Relaxed structures: Mg(0001) on V2C(110) (ζ-Fe2N structure)

The metal film is strained to fit the substrate, and the learned potential PET-MAD placed it. DFT then relaxed the substrate's upper half and the film's two nearest planes, with the rest of the film rigid.

The substrate's slab alone (48 C and 96 V atoms), relaxed in r2SCAN+rVV10:
144
Lattice="0 -9.988 0 14.5712 -4.994 0 0 0 29.9544" pbc="T T F"
V 11.225 -12.845 5.5
V 0.298 -9.629 5.5
V 7.584 -9.629 5.5
V 3.939 -7.85 5.5
V 11.225 -7.85 5.5
V 0.298 -4.635 5.5
V 7.584 -4.635 5.5
V 3.939 -2.856 5.5
C 8.303 -11.305 5.989
C 4.66 -11.169 5.989
C 11.945 -11.169 5.989
C 1.017 -6.311 5.989
C 8.303 -6.311 5.989
C 4.66 -6.175 5.989
C 11.945 -6.175 5.989
C 1.017 -1.317 5.989
V 6.465 -12.024 6.362
V 13.751 -12.024 6.362
V 2.822 -10.451 6.363
V 10.108 -10.451 6.363
V 6.465 -7.029 6.362
V 13.751 -7.029 6.362
V 2.822 -5.457 6.363
V 10.108 -5.457 6.363
C 14.43 -13.733 7.144
V 8.96 -12.872 7.074
V 5.317 -9.602 7.074
V 12.603 -9.602 7.074
C 3.502 -8.74 7.144
C 7.144 -8.739 7.144
C 10.787 -8.74 7.144
C 14.43 -8.739 7.144
V 1.674 -7.878 7.074
V 8.96 -7.878 7.074
V 5.317 -4.608 7.074
V 12.603 -4.608 7.074
C 3.502 -3.746 7.144
C 7.144 -3.745 7.144
C 10.787 -3.746 7.144
V 1.674 -2.884 7.074
V 11.556 -12.064 7.968
V 7.913 -10.41 7.967
V 4.27 -7.07 7.968
V 11.556 -7.07 7.968
V 0.627 -5.416 7.967
V 7.913 -5.416 7.967
V 4.27 -2.076 7.968
V 0.627 -0.422 7.967
V 14.059 -12.867 8.883
V 3.13 -9.606 8.883
V 10.416 -9.606 8.883
V 6.773 -7.873 8.883
V 14.059 -7.873 8.883
V 3.13 -4.612 8.883
V 10.416 -4.612 8.883
V 6.773 -2.879 8.883
V 9.358 -12.106 9.702
V 5.715 -10.367 9.702
V 13.001 -10.367 9.702
V 2.072 -7.112 9.702
V 9.358 -7.112 9.702
V 5.715 -5.373 9.702
V 13.001 -5.373 9.702
V 2.072 -2.118 9.702
C 3.88 -11.237 9.756
C 7.523 -11.237 9.756
C 11.165 -11.237 9.756
C 0.237 -6.242 9.756
C 3.88 -6.242 9.756
C 7.523 -6.242 9.756
C 11.165 -6.242 9.756
C 0.237 -1.248 9.756
C 13.663 -13.745 10.649
C 6.378 -8.751 10.649
C 13.663 -8.751 10.649
C 2.735 -8.728 10.649
C 10.021 -8.728 10.649
C 6.378 -3.757 10.649
C 2.735 -3.734 10.649
C 10.021 -3.734 10.649
V 11.841 -12.861 10.708
V 0.912 -9.612 10.709
V 8.198 -9.612 10.709
V 4.555 -7.867 10.708
V 11.841 -7.867 10.708
V 0.912 -4.618 10.709
V 8.198 -4.618 10.709
V 4.555 -2.873 10.708
V 7.135 -12.108 11.519
V 14.42 -12.108 11.519
V 3.492 -10.365 11.519
V 10.777 -10.365 11.519
V 7.135 -7.114 11.519
V 14.42 -7.114 11.519
V 3.492 -5.371 11.519
V 10.777 -5.371 11.519
V 9.637 -12.903 12.439
V 5.994 -9.571 12.439
V 13.28 -9.571 12.439
V 2.352 -7.909 12.439
V 9.637 -7.909 12.439
V 5.994 -4.577 12.439
V 13.28 -4.577 12.439
V 2.352 -2.915 12.439
V 12.231 -12.098 13.331
C 6.762 -11.241 13.258
C 10.405 -11.233 13.259
C 14.048 -11.241 13.258
V 1.303 -10.376 13.331
V 8.588 -10.376 13.331
V 4.945 -7.104 13.331
V 12.231 -7.104 13.331
C 3.12 -6.239 13.259
C 6.762 -6.247 13.258
C 10.405 -6.239 13.259
C 14.048 -6.247 13.258
V 1.303 -5.381 13.331
V 8.588 -5.381 13.331
V 4.945 -2.11 13.331
C 3.12 -1.245 13.259
V 3.805 -9.525 14.039
V 11.091 -9.525 14.039
V 0.162 -7.955 14.038
V 7.448 -7.955 14.038
V 3.805 -4.531 14.039
V 11.091 -4.531 14.039
V 0.162 -2.961 14.038
V 7.448 -2.961 14.038
C 12.896 -13.666 14.415
C 1.967 -8.808 14.415
C 9.253 -8.807 14.415
C 5.61 -8.672 14.415
C 12.896 -8.672 14.415
C 1.967 -3.814 14.415
C 9.253 -3.813 14.415
C 5.61 -3.678 14.415
V 9.974 -12.127 14.903
V 6.331 -10.347 14.903
V 13.617 -10.347 14.903
V 2.688 -7.133 14.903
V 9.974 -7.133 14.903
V 6.331 -5.353 14.903
V 13.617 -5.353 14.903
V 2.688 -2.139 14.903

The strained film alone (60 Mg atoms), relaxed in r2SCAN+rVV10:
60
Lattice="0 -9.988 0 14.5712 -4.994 0 0 0 29.9544" pbc="T T F"
Mg 12.574 -13.033 17.104
Mg 9.66 -11.368 17.104
Mg 0.917 -9.703 17.104
Mg 6.745 -9.703 17.104
Mg 12.574 -9.703 17.104
Mg 3.831 -8.039 17.104
Mg 9.66 -8.039 17.104
Mg 0.917 -6.374 17.104
Mg 6.745 -6.374 17.104
Mg 12.574 -6.374 17.104
Mg 3.831 -4.709 17.104
Mg 9.66 -4.709 17.104
Mg 0.917 -3.045 17.104
Mg 6.745 -3.045 17.104
Mg 3.831 -1.38 17.104
Mg 14.509 -13.03 19.644
Mg 5.767 -11.366 19.644
Mg 11.595 -11.366 19.644
Mg 2.853 -9.701 19.644
Mg 8.681 -9.701 19.644
Mg 14.509 -9.701 19.644
Mg 5.767 -8.036 19.644
Mg 11.595 -8.036 19.644
Mg 2.853 -6.372 19.644
Mg 8.681 -6.372 19.644
Mg 14.509 -6.372 19.644
Mg 5.767 -4.707 19.644
Mg 11.595 -4.707 19.644
Mg 2.853 -3.042 19.644
Mg 8.681 -3.042 19.644
Mg 12.572 -13.032 22.195
Mg 9.658 -11.367 22.195
Mg 0.916 -9.702 22.195
Mg 6.744 -9.702 22.195
Mg 12.572 -9.702 22.195
Mg 3.83 -8.038 22.195
Mg 9.658 -8.038 22.195
Mg 0.916 -6.373 22.195
Mg 6.744 -6.373 22.195
Mg 12.572 -6.373 22.195
Mg 3.83 -4.708 22.195
Mg 9.658 -4.708 22.195
Mg 0.916 -3.044 22.195
Mg 6.744 -3.044 22.195
Mg 3.83 -1.379 22.195
Mg 14.515 -13.031 24.758
Mg 5.773 -11.367 24.758
Mg 11.601 -11.367 24.758
Mg 2.858 -9.702 24.758
Mg 8.687 -9.702 24.758
Mg 14.515 -9.702 24.758
Mg 5.773 -8.037 24.758
Mg 11.601 -8.038 24.758
Mg 2.858 -6.373 24.758
Mg 8.687 -6.373 24.758
Mg 14.515 -6.373 24.758
Mg 5.773 -4.708 24.758
Mg 11.601 -4.708 24.758
Mg 2.858 -3.044 24.758
Mg 8.687 -3.044 24.758
